Relaxed structures: In3Se4

In In3Se4, one In atom in 12 (6-fold site) was replaced by Cu, Mo or Sb. All runs used one cell of 28 atoms, in which the atoms and the lattice relaxed.

In3Se4 (R-3m), relaxed in r2SCAN+rVV10:
{"group": "R-3m", "cell": {"a": 4.003, "c": 38.1}, "sites": [["In", "3a", 0, 0, 0], ["In", "6c", 0, 0, 0.4265], ["Se", "6c", 0, 0, 0.1272], ["Se", "6c", 0, 0, 0.2906]]}

Cu substituting for In (6-fold site) in In3Se4 (R-3m), 1 in 12, relaxed in r2SCAN+rVV10:
{"group": "C2", "cell": {"a": 13.854, "b": 7.892, "c": 13.455, "beta": 109.17}, "sites": [["Cu", "2a", 0, 0.0279, 0], ["In", "2a", 0, 0.4982, 0], ["In", "4c", 0.0586, 0.5025, 0.7219], ["In", "4c", 0.0736, 0.0013, 0.723], ["In", "4c", 0.1769, 0.7596, 0.2748], ["In", "4c", 0.1779, 0.2448, 0.2765], ["In", "4c", 0.2497, 0.7486, 0.0008], ["Se", "4c", 0.0447, 0.2473, 0.8723], ["Se", "4c", 0.0467, 0.7351, 0.87], ["Se", "4c", 0.1235, 0.7457, 0.6222], ["Se", "4c", 0.124, 0.26, 0.6245], ["Se", "4c", 0.1244, 0.0017, 0.3824], ["Se", "4c", 0.1373, 0.5028, 0.3834], ["Se", "4c", 0.1763, 0.9945, 0.1104], ["Se", "4c", 0.2069, 0.4949, 0.1263]]}

Cu substituting for In (6-fold site) in In3Se4 (R-3m), 1 in 12, relaxed in rVV10:
{"group": "C2", "cell": {"a": 14.199, "b": 8.074, "c": 13.499, "beta": 109.43}, "sites": [["Cu", "2a", 0, 0.0145, 0], ["In", "2a", 0, 0.4988, 0], ["In", "4c", 0.0562, 0.5013, 0.7175], ["In", "4c", 0.0718, 0.0016, 0.7165], ["In", "4c", 0.1801, 0.76, 0.2818], ["In", "4c", 0.181, 0.2449, 0.283], ["In", "4c", 0.2499, 0.7496, 0.0008], ["Se", "4c", 0.0454, 0.25, 0.8693], ["Se", "4c", 0.0468, 0.7367, 0.8677], ["Se", "4c", 0.1205, 0.7441, 0.6143], ["Se", "4c", 0.121, 0.2605, 0.6155], ["Se", "4c", 0.1266, 0.0022, 0.3904], ["Se", "4c", 0.1395, 0.5027, 0.3913], ["Se", "4c", 0.1736, 0.9956, 0.1116], ["Se", "4c", 0.2074, 0.496, 0.1293]]}

Mo substituting for In (6-fold site) in In3Se4 (R-3m), 1 in 12, spin-polarized, relaxed in r2SCAN+rVV10:
{"group": "R-3m", "cell": {"a": 8.002, "c": 38.103}, "sites": [["In", "6c", 0, 0, 0.4312], ["In", "9e", 0, 0.5, 0], ["In", "18h", 0.0046, 0.5023, 0.5751], ["Mo", "3a", 0, 0, 0], ["Se", "6c", 0, 0, 0.1277], ["Se", "6c", 0, 0, 0.2898], ["Se", "18h", 0.0065, 0.5033, 0.8732], ["Se", "18h", 0.0225, 0.5112, 0.7072]]}

Mo substituting for In (6-fold site) in In3Se4 (R-3m), 1 in 12, spin-polarized, relaxed in rVV10:
{"group": "R-3m", "cell": {"a": 8.208, "c": 38.158}, "sites": [["In", "6c", 0, 0, 0.4362], ["In", "9e", 0, 0.5, 0], ["In", "18h", 0.0052, 0.5026, 0.5736], ["Mo", "3a", 0, 0, 0], ["Se", "6c", 0, 0, 0.1306], ["Se", "6c", 0, 0, 0.2884], ["Se", "18h", 0.0094, 0.5047, 0.8702], ["Se", "18h", 0.0301, 0.5151, 0.7076]]}

Sb substituting for In (6-fold site) in In3Se4 (R-3m), 1 in 12, relaxed in r2SCAN+rVV10:
{"group": "R-3m", "cell": {"a": 8.025, "c": 38.215}, "sites": [["In", "6c", 0, 0, 0.4268], ["In", "9e", 0, 0.5, 0], ["In", "18h", 0.0016, 0.5008, 0.427], ["Sb", "3a", 0, 0, 0], ["Se", "6c", 0, 0, 0.127], ["Se", "6c", 0, 0, 0.2901], ["Se", "18h", 0.0003, 0.5001, 0.8723], ["Se", "18h", 0.002, 0.501, 0.29]]}

Sb substituting for In (6-fold site) in In3Se4 (R-3m), 1 in 12, relaxed in rVV10:
{"group": "R-3m", "cell": {"a": 8.221, "c": 38.276}, "sites": [["In", "6c", 0, 0, 0.4295], ["In", "9e", 0, 0.5, 0], ["In", "18h", 0.0008, 0.5004, 0.4289], ["Sb", "3a", 0, 0, 0], ["Se", "6c", 0, 0, 0.1301], ["Se", "6c", 0, 0, 0.2892], ["Se", "18h", 0.0001, 0.5001, 0.289], ["Se", "18h", 0.0009, 0.5005, 0.8695]]}
